Relaxed structures from a DFT study of Ge at the Σ9 (221)[1-10] symmetric tilt grain boundary in fcc Cu

They can include metastable forms and reference structures, such as a clean host or a free molecule. Learned potentials proposed many of the starting structures, and made any amorphous part.

A periodic cell (Cu159Ge), relaxed in r2SCAN with the first 24 atoms held:
160
Lattice="5.0567 7.5851 0 -5.0567 7.5851 0 0 0 24.3459" pbc="T T T"
Cu 0 0.867 0.545
Cu -2.528 8.452 0.545
Cu 0 8.452 0.545
Cu 2.528 8.452 0.545
Cu -1.264 2.915 1.049
Cu 1.264 2.915 1.049
Cu -1.264 10.5 1.049
Cu 1.264 10.5 1.049
Cu -2.529 5.087 1.557
Cu 0 5.087 1.557
Cu 2.529 5.087 1.557
Cu 0 12.672 1.557
Cu -3.793 8.88 22.789
Cu -1.264 8.88 22.789
Cu 1.264 8.88 22.789
Cu 3.793 8.88 22.789
Cu -2.529 6.708 23.297
Cu 0 6.707 23.297
Cu 2.529 6.708 23.297
Cu 0 14.293 23.297
Cu -1.264 4.66 23.801
Cu 1.264 4.66 23.801
Cu -1.264 12.245 23.801
Cu 1.264 12.245 23.801
Cu -3.789 7.14 2.214
Cu -1.261 7.141 2.215
Cu 1.267 7.14 2.213
Cu 3.796 7.139 2.214
Cu 0.008 1.671 2.858
Cu -2.521 9.257 2.857
Cu 0.008 9.256 2.856
Cu 2.537 9.256 2.857
Cu -1.257 3.806 3.381
Cu 1.271 3.807 3.382
Cu -1.257 11.392 3.382
Cu 1.272 11.391 3.382
Cu -2.52 5.897 3.983
Cu 0.008 5.897 3.983
Cu 2.536 5.898 3.986
Cu 0.009 13.483 3.985
Cu -3.78 7.988 4.616
Cu -1.252 7.988 4.617
Cu 1.276 7.987 4.615
Cu 3.805 7.988 4.617
Cu 0.014 2.529 5.187
Cu -2.515 10.116 5.185
Cu 0.014 10.115 5.184
Cu 2.542 10.115 5.186
Cu -1.249 4.638 5.764
Cu 1.279 4.638 5.768
Cu -1.249 12.225 5.767
Cu 1.279 12.223 5.768
Cu -2.511 6.722 6.39
Cu 0.019 6.723 6.39
Cu 2.545 6.725 6.394
Cu 0.019 14.31 6.394
Cu -3.772 8.831 6.975
Cu -1.244 8.832 6.973
Cu 1.283 8.831 6.973
Cu 3.812 8.832 6.979
Cu 0.018 3.377 7.543
Cu -2.51 10.962 7.544
Cu 0.021 10.961 7.544
Cu 2.55 10.962 7.543
Cu -1.242 5.465 8.171
Cu 1.288 5.465 8.178
Cu 1.286 13.05 8.178
Cu -1.241 13.052 8.174
Cu -5.032 7.553 8.784
Cu -2.504 7.553 8.774
Cu 0.025 7.553 8.774
Cu 2.553 7.554 8.783
Cu -1.237 2.11 9.308
Cu 1.276 2.106 9.3
Cu -1.238 9.684 9.289
Cu 1.306 9.69 9.298
Cu -2.497 4.229 9.945
Cu 0.026 4.229 9.944
Cu 2.555 4.235 9.951
Cu 0.033 11.819 9.952
Cu -3.758 6.28 10.614
Cu -1.235 6.279 10.609
Cu 1.288 6.282 10.614
Cu 3.821 6.291 10.612
Cu 0.031 0.863 11.117
Cu -2.507 8.436 11.113
Cu 0.052 8.436 11.113
Cu 2.573 8.447 11.118
Cu -1.23 2.917 11.627
Cu 1.266 2.917 11.63
Ge -1.23 10.475 11.639
Cu 1.331 10.5 11.63
Cu -2.508 6.705 12.722
Cu 0.011 6.705 12.723
Cu 2.539 6.715 12.719
Cu 0.02 14.301 12.719
Cu -1.248 4.656 13.229
Cu 1.266 4.667 13.237
Cu -1.248 12.252 13.221
Cu 1.295 12.251 13.235
Cu 0.016 2.486 13.742
Cu 2.559 10.07 13.742
Cu -2.519 10.079 13.758
Cu 0.037 10.078 13.757
Cu -3.773 8.02 14.396
Cu -1.247 8.012 14.41
Cu 1.28 8.017 14.398
Cu 3.81 8.013 14.4
Cu -2.511 5.904 15.043
Cu 0.013 5.904 15.044
Cu 2.544 5.899 15.037
Cu 0.016 13.484 15.036
Cu -1.248 3.769 15.571
Cu 1.277 3.769 15.569
Cu -1.248 11.357 15.576
Cu 1.283 11.354 15.568
Cu 0.013 1.674 16.166
Cu -2.513 9.263 16.17
Cu 0.014 9.263 16.171
Cu 2.544 9.259 16.167
Cu -3.782 7.17 16.798
Cu -1.253 7.17 16.808
Cu 1.278 7.169 16.8
Cu 3.805 7.169 16.801
Cu -2.517 5.045 17.373
Cu 0.013 5.044 17.374
Cu 2.54 5.043 17.372
Cu 0.013 12.629 17.372
Cu -1.253 2.934 17.951
Cu 1.275 2.934 17.952
Cu -1.253 10.521 17.957
Cu 1.276 10.519 17.952
Cu 0.009 0.849 18.577
Cu -2.521 8.434 18.577
Cu 0.01 8.433 18.577
Cu 2.537 8.433 18.578
Cu -3.785 6.326 19.16
Cu -1.255 6.325 19.163
Cu 1.274 6.326 19.161
Cu 3.801 6.326 19.159
Cu -2.521 4.196 19.73
Cu 0.008 4.196 19.73
Cu 2.535 4.198 19.73
Cu 0.008 11.783 19.73
Cu -1.259 2.106 20.36
Cu 1.269 2.107 20.361
Cu -1.259 9.691 20.361
Cu 1.269 9.692 20.361
Cu 0.005 0.016 20.964
Cu -2.523 7.601 20.964
Cu 0.006 7.6 20.963
Cu 2.534 7.601 20.965
Cu -1.26 5.465 21.489
Cu 1.268 5.465 21.489
Cu -1.26 13.05 21.488
Cu 1.269 13.05 21.489
Cu 0.001 3.347 22.133
Cu -2.527 10.934 22.131
Cu 0.001 10.934 22.131
Cu 2.53 10.933 22.132

A periodic cell (Cu159Ge), relaxed in r2SCAN with the first 24 atoms held:
160
Lattice="5.0567 7.5851 0 -5.0567 7.5851 0 0 0 24.3459" pbc="T T T"
Cu 0 0.867 0.545
Cu -2.528 8.452 0.545
Cu 0 8.452 0.545
Cu 2.528 8.452 0.545
Cu -1.264 2.915 1.049
Cu 1.264 2.915 1.049
Cu -1.264 10.5 1.049
Cu 1.264 10.5 1.049
Cu -2.529 5.087 1.557
Cu 0 5.087 1.557
Cu 2.529 5.087 1.557
Cu 0 12.672 1.557
Cu -3.793 8.88 22.789
Cu -1.264 8.88 22.789
Cu 1.264 8.88 22.789
Cu 3.793 8.88 22.789
Cu -2.529 6.708 23.297
Cu 0 6.707 23.297
Cu 2.529 6.708 23.297
Cu 0 14.293 23.297
Cu -1.264 4.66 23.801
Cu 1.264 4.66 23.801
Cu -1.264 12.245 23.801
Cu 1.264 12.245 23.801
Cu -3.789 7.14 2.213
Cu -1.26 7.139 2.213
Cu 1.268 7.14 2.214
Cu 3.796 7.141 2.213
Cu 0.009 1.673 2.857
Cu -2.52 9.257 2.856
Cu 0.007 9.257 2.855
Cu 2.535 9.258 2.857
Cu -1.255 3.808 3.384
Cu 1.274 3.808 3.382
Cu -1.255 11.393 3.384
Cu 1.272 11.392 3.381
Cu -2.518 5.899 3.984
Cu 0.011 5.899 3.986
Cu 2.54 5.9 3.984
Cu 0.01 13.485 3.983
Cu -3.778 7.99 4.616
Cu -1.25 7.991 4.614
Cu 1.278 7.99 4.616
Cu 3.807 7.992 4.614
Cu 0.017 2.534 5.188
Cu -2.512 10.116 5.186
Cu 0.017 10.116 5.185
Cu 2.544 10.118 5.188
Cu -1.246 4.642 5.773
Cu 1.283 4.64 5.766
Cu -1.245 12.226 5.767
Cu 1.283 12.224 5.765
Cu -2.505 6.73 6.393
Cu 0.02 6.73 6.393
Cu 2.547 6.73 6.391
Cu 0.024 14.315 6.39
Cu -3.768 8.838 6.976
Cu -1.241 8.836 6.973
Cu 1.286 8.838 6.976
Cu 3.816 8.836 6.974
Cu 0.023 3.376 7.55
Cu -2.504 10.963 7.545
Cu 0.024 10.962 7.543
Cu 2.554 10.96 7.549
Cu -1.237 5.471 8.181
Cu 1.28 5.468 8.168
Cu -1.236 13.057 8.158
Cu 1.304 13.053 8.166
Cu -5.018 7.577 8.776
Cu -2.495 7.565 8.78
Cu 0.027 7.565 8.78
Cu 2.551 7.577 8.776
Cu -1.232 2.115 9.315
Cu 1.302 2.116 9.313
Cu -1.233 9.696 9.31
Cu 1.29 9.701 9.313
Cu -2.492 4.224 9.949
Cu 0.035 4.226 9.949
Cu 2.561 4.219 9.948
Cu 0.039 11.802 9.945
Cu -3.734 6.285 10.61
Cu -1.227 6.28 10.613
Cu 1.281 6.285 10.612
Ge 3.831 6.265 10.637
Cu 0.057 0.889 11.146
Cu -2.484 8.451 11.125
Cu 0.039 8.451 11.124
Cu 2.558 8.474 11.144
Cu -1.225 2.93 11.63
Cu 1.308 2.924 11.632
Cu -1.224 10.486 11.639
Cu 1.3 10.508 11.633
Cu -2.495 6.702 12.722
Cu 0.023 6.704 12.723
Cu 2.546 6.691 12.732
Cu 0.04 14.274 12.732
Cu 1.28 4.648 13.247
Cu -1.236 4.656 13.239
Cu 1.303 12.231 13.249
Cu -1.236 12.215 13.27
Cu 0.03 2.471 13.728
Cu -2.5 10.065 13.741
Cu 0.034 10.064 13.742
Cu 2.562 10.056 13.729
Cu -3.765 8.01 14.395
Cu -1.237 8.013 14.401
Cu 1.292 8.009 14.398
Cu 3.82 8.007 14.402
Cu -2.503 5.899 15.043
Cu 0.023 5.899 15.043
Cu 2.551 5.895 15.047
Cu 0.026 13.48 15.048
Cu -1.241 3.757 15.562
Cu 1.285 3.756 15.569
Cu -1.24 11.34 15.582
Cu 1.29 11.341 15.571
Cu 0.022 1.668 16.168
Cu -2.508 9.251 16.172
Cu 0.024 9.251 16.173
Cu 2.551 9.252 16.169
Cu -3.774 7.164 16.803
Cu -1.245 7.163 16.803
Cu 1.284 7.164 16.804
Cu 3.811 7.164 16.806
Cu -2.51 5.036 17.371
Cu 0.018 5.036 17.37
Cu 2.545 5.036 17.374
Cu 0.019 12.621 17.375
Cu -1.248 2.928 17.951
Cu 1.28 2.928 17.954
Cu -1.248 10.511 17.957
Cu 1.281 10.513 17.955
Cu 0.014 0.843 18.579
Cu -2.514 8.427 18.58
Cu 0.014 8.427 18.58
Cu 2.542 8.429 18.579
Cu -3.78 6.32 19.16
Cu -1.251 6.319 19.16
Cu 1.277 6.32 19.161
Cu 3.805 6.321 19.161
Cu -2.517 4.193 19.73
Cu 0.011 4.194 19.729
Cu 2.539 4.194 19.731
Cu 0.012 11.778 19.73
Cu -1.256 2.104 20.361
Cu 1.272 2.104 20.361
Cu -1.256 9.688 20.362
Cu 1.272 9.688 20.362
Cu 0.007 0.013 20.964
Cu -2.522 7.598 20.965
Cu 0.007 7.598 20.965
Cu 2.535 7.598 20.964
Cu -1.259 5.463 21.489
Cu 1.27 5.464 21.489
Cu -1.258 13.049 21.489
Cu 1.27 13.048 21.489
Cu 0.003 3.347 22.131
Cu -2.526 10.932 22.132
Cu 0.003 10.932 22.131
Cu 2.531 10.932 22.131

A periodic cell (Cu159Ge), relaxed in r2SCAN with the first 24 atoms held:
160
Lattice="5.0567 7.5851 0 -5.0567 7.5851 0 0 0 24.3459" pbc="T T T"
Cu 0 0.867 0.545
Cu -2.528 8.452 0.545
Cu 0 8.452 0.545
Cu 2.528 8.452 0.545
Cu -1.264 2.915 1.049
Cu 1.264 2.915 1.049
Cu -1.264 10.5 1.049
Cu 1.264 10.5 1.049
Cu -2.529 5.087 1.557
Cu 0 5.087 1.557
Cu 2.529 5.087 1.557
Cu 0 12.672 1.557
Cu -3.793 8.88 22.789
Cu -1.264 8.88 22.789
Cu 1.264 8.88 22.789
Cu 3.793 8.88 22.789
Cu -2.529 6.708 23.297
Cu 0 6.707 23.297
Cu 2.529 6.708 23.297
Cu 0 14.293 23.297
Cu -1.264 4.66 23.801
Cu 1.264 4.66 23.801
Cu -1.264 12.245 23.801
Cu 1.264 12.245 23.801
Cu -3.789 7.14 2.213
Cu -1.261 7.139 2.213
Cu 1.268 7.138 2.214
Cu 3.796 7.138 2.213
Cu 0.006 1.67 2.856
Cu -2.521 9.256 2.856
Cu 0.008 9.254 2.856
Cu 2.536 9.253 2.856
Cu -1.258 3.803 3.381
Cu 1.27 3.805 3.382
Cu -1.256 11.39 3.382
Cu 1.272 11.388 3.381
Cu -2.52 5.893 3.98
Cu 0.007 5.894 3.983
Cu 2.537 5.895 3.985
Cu 0.009 13.48 3.984
Cu -3.78 7.986 4.613
Cu -1.253 7.984 4.612
Cu 1.276 7.983 4.616
Cu 3.804 7.983 4.617
Cu 0.013 2.527 5.185
Cu -2.516 10.114 5.185
Cu 0.014 10.111 5.185
Cu 2.541 10.11 5.186
Cu -1.25 4.631 5.765
Cu 1.278 4.635 5.767
Cu -1.249 12.221 5.768
Cu 1.279 12.216 5.764
Cu -2.511 6.714 6.381
Cu 0.016 6.718 6.39
Cu 2.546 6.719 6.397
Cu 0.019 14.303 6.391
Cu -3.776 8.827 6.968
Cu -1.244 8.826 6.967
Cu 1.283 8.827 6.976
Cu 3.811 8.828 6.976
Cu 0.018 3.371 7.543
Cu -2.509 10.954 7.545
Cu 0.021 10.956 7.542
Cu 2.547 10.954 7.541
Cu -1.242 5.457 8.173
Cu 1.287 5.457 8.178
Cu -1.243 13.043 8.179
Cu 1.287 13.042 8.174
Cu -2.505 7.541 8.751
Cu 0.036 7.541 8.773
Cu 2.552 7.55 8.786
Cu 0.012 15.128 8.774
Cu -1.245 2.106 9.307
Cu 1.274 2.106 9.291
Cu -1.221 9.689 9.29
Cu 1.296 9.689 9.307
Cu -2.5 4.217 9.944
Cu 0.031 4.217 9.949
Cu 0.027 11.801 9.948
Cu 2.557 4.229 9.95
Cu -3.778 6.247 10.618
Cu -1.221 6.246 10.617
Cu 1.297 6.267 10.619
Cu 3.819 6.268 10.62
Cu 0.009 0.858 11.118
Cu 0.064 8.441 11.121
Cu 2.565 8.45 11.123
Ge -2.492 8.45 11.102
Cu -1.233 2.92 11.63
Cu 1.29 2.911 11.64
Cu -1.223 10.496 11.638
Cu 1.3 10.504 11.629
Cu -2.509 6.731 12.724
Cu 0.034 6.704 12.733
Cu 2.546 6.714 12.722
Cu 0.001 14.292 12.731
Cu -1.248 4.671 13.223
Cu 1.288 4.659 13.227
Cu -1.251 12.244 13.225
Cu 1.284 12.257 13.219
Cu 2.552 10.085 13.738
Cu 0.016 2.505 13.752
Cu -2.504 10.088 13.77
Cu 0.032 10.089 13.75
Cu -3.782 8.024 14.418
Cu -1.237 8.023 14.419
Cu 1.285 8.027 14.399
Cu 3.81 8.028 14.398
Cu -2.512 5.912 15.033
Cu 0.018 5.904 15.043
Cu 2.545 5.909 15.039
Cu 0.015 13.491 15.04
Cu -1.251 3.777 15.568
Cu 1.279 3.774 15.571
Cu -1.244 11.36 15.57
Cu 1.285 11.364 15.566
Cu 0.012 1.683 16.175
Cu -2.513 9.267 16.179
Cu 0.018 9.268 16.174
Cu 2.544 9.268 16.168
Cu -3.78 7.173 16.807
Cu -1.251 7.173 16.807
Cu 1.277 7.176 16.801
Cu 3.805 7.176 16.801
Cu 0.013 5.047 17.373
Cu 2.541 5.047 17.37
Cu -2.516 5.05 17.371
Cu 0.013 12.633 17.371
Cu -1.254 2.939 17.953
Cu 1.275 2.94 17.956
Cu -1.253 10.525 17.956
Cu 1.276 10.525 17.952
Cu 0.009 0.852 18.58
Cu -2.519 8.437 18.581
Cu 0.009 8.437 18.58
Cu 2.537 8.437 18.577
Cu -3.785 6.328 19.163
Cu -1.254 6.328 19.163
Cu 1.274 6.328 19.16
Cu 3.801 6.329 19.159
Cu -2.521 4.2 19.729
Cu 0.007 4.2 19.73
Cu 2.536 4.201 19.73
Cu 0.008 11.786 19.73
Cu -1.259 2.11 20.36
Cu 1.269 2.11 20.362
Cu -1.259 9.695 20.363
Cu 1.27 9.695 20.36
Cu 0.005 0.018 20.964
Cu -2.523 7.603 20.964
Cu 0.006 7.603 20.965
Cu 2.534 7.603 20.964
Cu -1.26 5.466 21.49
Cu 1.268 5.466 21.489
Cu -1.26 13.052 21.488
Cu 1.268 13.052 21.49
Cu 0.001 3.349 22.132
Cu -2.527 10.935 22.132
Cu 0.002 10.934 22.132
Cu 2.53 10.934 22.131

A periodic cell (Cu159Ge), relaxed in r2SCAN with the first 24 atoms held:
160
Lattice="5.0567 7.5851 0 -5.0567 7.5851 0 0 0 24.3459" pbc="T T T"
Cu 0 0.867 0.545
Cu -2.528 8.452 0.545
Cu 0 8.452 0.545
Cu 2.528 8.452 0.545
Cu -1.264 2.915 1.049
Cu 1.264 2.915 1.049
Cu -1.264 10.5 1.049
Cu 1.264 10.5 1.049
Cu -2.529 5.087 1.557
Cu 0 5.087 1.557
Cu 2.529 5.087 1.557
Cu 0 12.672 1.557
Cu -3.793 8.88 22.789
Cu -1.264 8.88 22.789
Cu 1.264 8.88 22.789
Cu 3.793 8.88 22.789
Cu -2.529 6.708 23.297
Cu 0 6.707 23.297
Cu 2.529 6.708 23.297
Cu 0 14.293 23.297
Cu -1.264 4.66 23.801
Cu 1.264 4.66 23.801
Cu -1.264 12.245 23.801
Cu 1.264 12.245 23.801
Cu -3.789 7.14 2.214
Cu -1.261 7.14 2.214
Cu 1.267 7.141 2.214
Cu 3.796 7.141 2.214
Cu 0.009 1.672 2.857
Cu -2.52 9.256 2.855
Cu 0.007 9.257 2.856
Cu 2.537 9.258 2.858
Cu -1.255 3.807 3.384
Cu 1.274 3.808 3.382
Cu -1.256 11.392 3.381
Cu 1.273 11.391 3.383
Cu -2.518 5.898 3.985
Cu 0.01 5.899 3.985
Cu 2.539 5.901 3.983
Cu 0.011 13.483 3.984
Cu -3.778 7.987 4.616
Cu -1.251 7.988 4.615
Cu 1.278 7.99 4.616
Cu 3.808 7.99 4.617
Cu 0.019 2.531 5.186
Cu -2.511 10.114 5.184
Cu 0.015 10.116 5.185
Cu 2.545 10.118 5.191
Cu -1.248 4.641 5.771
Cu 1.281 4.641 5.765
Cu -1.245 12.225 5.765
Cu 1.283 12.225 5.771
Cu -2.507 6.725 6.393
Cu 0.018 6.73 6.392
Cu 2.55 6.729 6.39
Cu 0.024 14.314 6.391
Cu -3.768 8.834 6.975
Cu -1.242 8.834 6.974
Cu 1.287 8.835 6.977
Cu 3.817 8.835 6.978
Cu 0.014 3.373 7.541
Cu -2.505 10.959 7.539
Cu 0.035 10.956 7.54
Cu 2.553 10.962 7.555
Cu -1.24 5.472 8.18
Cu 1.28 5.48 8.16
Cu -1.224 13.064 8.159
Cu 1.296 13.056 8.18
Cu -5.024 7.562 8.784
Cu -2.499 7.563 8.784
Cu 0.027 7.563 8.785
Cu 2.558 7.577 8.779
Cu -1.233 2.11 9.316
Cu 1.287 2.092 9.31
Cu -1.224 9.676 9.31
Cu 1.297 9.693 9.317
Cu -2.492 4.227 9.959
Cu 0.018 4.229 9.956
Ge 2.566 4.245 9.976
Cu 0.056 11.813 9.957
Cu -3.753 6.286 10.615
Cu -1.233 6.287 10.616
Cu 1.292 6.298 10.621
Cu 3.838 6.3 10.619
Cu 0.041 0.863 11.131
Cu -2.486 8.443 11.138
Cu 0.045 8.447 11.131
Cu 2.572 8.447 11.13
Cu -1.228 2.907 11.635
Cu 1.295 2.911 11.647
Cu -1.213 10.495 11.648
Cu 1.31 10.491 11.635
Cu -2.504 6.696 12.725
Cu 0.024 6.703 12.727
Cu 2.554 6.713 12.735
Cu 0.026 14.286 12.725
Cu -1.238 4.654 13.228
Cu 1.286 12.238 13.227
Cu 1.286 4.658 13.261
Cu -1.238 12.241 13.263
Cu 0.029 2.485 13.74
Cu -2.499 10.072 13.749
Cu 0.03 10.068 13.741
Cu 2.558 10.069 13.74
Cu -3.766 8.016 14.396
Cu -1.242 8.015 14.398
Cu 1.286 8.016 14.403
Cu 3.821 8.017 14.401
Cu -2.507 5.897 15.039
Cu 0.018 5.902 15.046
Cu 0.025 13.488 15.045
Cu 2.55 5.905 15.05
Cu -1.243 3.764 15.566
Cu 1.285 3.764 15.577
Cu -1.242 11.348 15.578
Cu 1.286 11.349 15.566
Cu 0.021 1.673 16.17
Cu -2.508 9.257 16.174
Cu 0.019 9.257 16.171
Cu 2.549 9.257 16.169
Cu -3.775 7.168 16.801
Cu -1.249 7.167 16.802
Cu 1.28 7.169 16.806
Cu 3.81 7.169 16.805
Cu -2.513 5.041 17.372
Cu 0.015 5.041 17.374
Cu 2.544 5.041 17.377
Cu 0.017 12.626 17.374
Cu -1.25 2.932 17.952
Cu 1.279 2.933 17.956
Cu -1.249 10.517 17.957
Cu 1.279 10.517 17.952
Cu 0.013 0.847 18.579
Cu -2.516 8.43 18.58
Cu 0.011 8.431 18.578
Cu 2.541 8.432 18.579
Cu -3.781 6.324 19.16
Cu -1.252 6.324 19.16
Cu 1.276 6.324 19.162
Cu 3.804 6.324 19.162
Cu -2.518 4.196 19.73
Cu 0.01 4.196 19.73
Cu 2.539 4.197 19.732
Cu 0.011 11.781 19.731
Cu -1.257 2.106 20.36
Cu 1.27 2.106 20.362
Cu -1.257 9.69 20.362
Cu 1.271 9.691 20.361
Cu 0.006 0.015 20.964
Cu -2.522 7.6 20.965
Cu 0.006 7.6 20.964
Cu 2.535 7.601 20.965
Cu -1.259 5.465 21.489
Cu 1.269 5.465 21.489
Cu -1.259 13.05 21.49
Cu 1.269 13.05 21.489
Cu 0.002 3.348 22.132
Cu -2.526 10.933 22.132
Cu 0.002 10.933 22.132
Cu 2.531 10.933 22.132

A periodic cell (Cu159Ge), relaxed in r2SCAN with the first 24 atoms held:
160
Lattice="5.0567 7.5851 0 -5.0567 7.5851 0 0 0 24.3459" pbc="T T T"
Cu 0 0.867 0.545
Cu -2.528 8.452 0.545
Cu 0 8.452 0.545
Cu 2.528 8.452 0.545
Cu -1.264 2.915 1.049
Cu 1.264 2.915 1.049
Cu -1.264 10.5 1.049
Cu 1.264 10.5 1.049
Cu -2.529 5.087 1.557
Cu 0 5.087 1.557
Cu 2.529 5.087 1.557
Cu 0 12.672 1.557
Cu -3.793 8.88 22.789
Cu -1.264 8.88 22.789
Cu 1.264 8.88 22.789
Cu 3.793 8.88 22.789
Cu -2.529 6.708 23.297
Cu 0 6.707 23.297
Cu 2.529 6.708 23.297
Cu 0 14.293 23.297
Cu -1.264 4.66 23.801
Cu 1.264 4.66 23.801
Cu -1.264 12.245 23.801
Cu 1.264 12.245 23.801
Cu -3.788 7.139 2.215
Cu -1.26 7.139 2.216
Cu 1.269 7.141 2.216
Cu 3.797 7.14 2.214
Cu 0.009 1.671 2.857
Cu -2.52 9.255 2.857
Cu 0.008 9.255 2.858
Cu 2.537 9.258 2.857
Cu -1.254 3.806 3.385
Cu 1.274 3.803 3.383
Cu -1.255 11.389 3.383
Cu 1.273 11.391 3.384
Cu -2.517 5.897 3.99
Cu 0.012 5.896 3.984
Cu 2.54 5.893 3.981
Cu 0.01 13.481 3.984
Cu -3.776 7.987 4.619
Cu -1.251 7.987 4.619
Cu 1.277 7.988 4.617
Cu 3.808 7.987 4.616
Cu 0.019 2.531 5.188
Cu -2.511 10.112 5.187
Cu 0.015 10.116 5.188
Cu 2.546 10.115 5.19
Cu -1.245 4.637 5.773
Cu 1.283 4.635 5.769
Cu -1.244 12.219 5.768
Cu 1.283 12.221 5.772
Cu -2.506 6.723 6.403
Cu 0.01 6.721 6.39
Cu 2.551 6.715 6.374
Cu 0.035 14.304 6.389
Cu -3.764 8.832 6.98
Cu -1.244 8.834 6.98
Cu 1.276 8.843 6.969
Cu 3.832 8.843 6.968
Cu -2.503 10.96 7.547
Cu 0.028 3.376 7.552
Cu 0.024 10.961 7.552
Cu 2.555 10.971 7.552
Cu -1.238 5.465 8.19
Cu 1.283 5.454 8.181
Cu -1.226 13.037 8.181
Cu 1.295 13.049 8.19
Cu -5.004 7.554 8.799
Cu -2.497 7.555 8.792
Cu 0.012 7.558 8.798
Ge 2.562 7.553 8.801
Cu -1.221 2.119 9.327
Cu 1.298 2.106 9.315
Cu -1.233 9.693 9.315
Cu 1.288 9.703 9.327
Cu -2.493 4.222 9.964
Cu 0.033 4.222 9.96
Cu 2.563 4.208 9.957
Cu 0.039 11.805 9.959
Cu -3.753 6.273 10.63
Cu -1.231 6.275 10.629
Cu 1.29 6.258 10.655
Cu 3.839 6.254 10.657
Cu -2.486 8.453 11.126
Cu 0.056 0.872 11.152
Cu 0.03 8.459 11.154
Cu 2.572 8.458 11.171
Cu -1.221 2.923 11.642
Cu 1.306 2.918 11.634
Cu -1.225 10.505 11.635
Cu 1.304 10.509 11.643
Cu -2.503 6.714 12.727
Cu 0.021 6.709 12.734
Cu 2.553 6.702 12.745
Cu 0.028 14.294 12.735
Cu -1.243 4.667 13.236
Cu 1.285 4.662 13.227
Cu -1.237 12.247 13.229
Cu 1.29 12.252 13.236
Cu 0.03 2.494 13.741
Cu -2.499 10.078 13.738
Cu 0.03 10.079 13.741
Cu 2.558 10.077 13.74
Cu -3.767 8.024 14.399
Cu -1.24 8.024 14.4
Cu 1.288 8.024 14.4
Cu 3.818 8.023 14.4
Cu -2.507 5.908 15.043
Cu 0.023 5.905 15.045
Cu 2.55 5.901 15.049
Cu 0.021 13.49 15.045
Cu -1.243 3.77 15.567
Cu 1.286 3.77 15.564
Cu -1.242 11.354 15.565
Cu 1.287 11.355 15.567
Cu 0.02 1.678 16.17
Cu -2.508 9.263 16.17
Cu 0.021 9.263 16.17
Cu 2.549 9.263 16.171
Cu -3.776 7.173 16.802
Cu -1.247 7.173 16.802
Cu 1.282 7.173 16.802
Cu 3.809 7.173 16.802
Cu -2.512 5.045 17.371
Cu 0.016 5.045 17.372
Cu 2.544 5.043 17.375
Cu 0.016 12.629 17.372
Cu -1.249 2.936 17.953
Cu 1.28 2.937 17.952
Cu -1.248 10.521 17.952
Cu 1.28 10.522 17.953
Cu 0.012 0.85 18.579
Cu -2.516 8.435 18.578
Cu 0.013 8.435 18.578
Cu 2.541 8.435 18.579
Cu -3.781 6.327 19.16
Cu -1.252 6.327 19.159
Cu 1.275 6.327 19.16
Cu 3.805 6.327 19.16
Cu -2.518 4.199 19.729
Cu 0.011 4.199 19.73
Cu 2.539 4.198 19.731
Cu 0.011 11.784 19.73
Cu -1.257 2.108 20.361
Cu 1.272 2.108 20.36
Cu -1.257 9.693 20.36
Cu 1.271 9.694 20.36
Cu 0.007 0.016 20.964
Cu -2.522 7.602 20.964
Cu 0.006 7.602 20.964
Cu 2.535 7.602 20.964
Cu -1.259 5.466 21.488
Cu 1.27 5.466 21.488
Cu -1.259 13.051 21.489
Cu 1.27 13.051 21.489
Cu 0.003 3.349 22.132
Cu -2.526 10.933 22.132
Cu 0.002 10.934 22.131
Cu 2.531 10.934 22.131
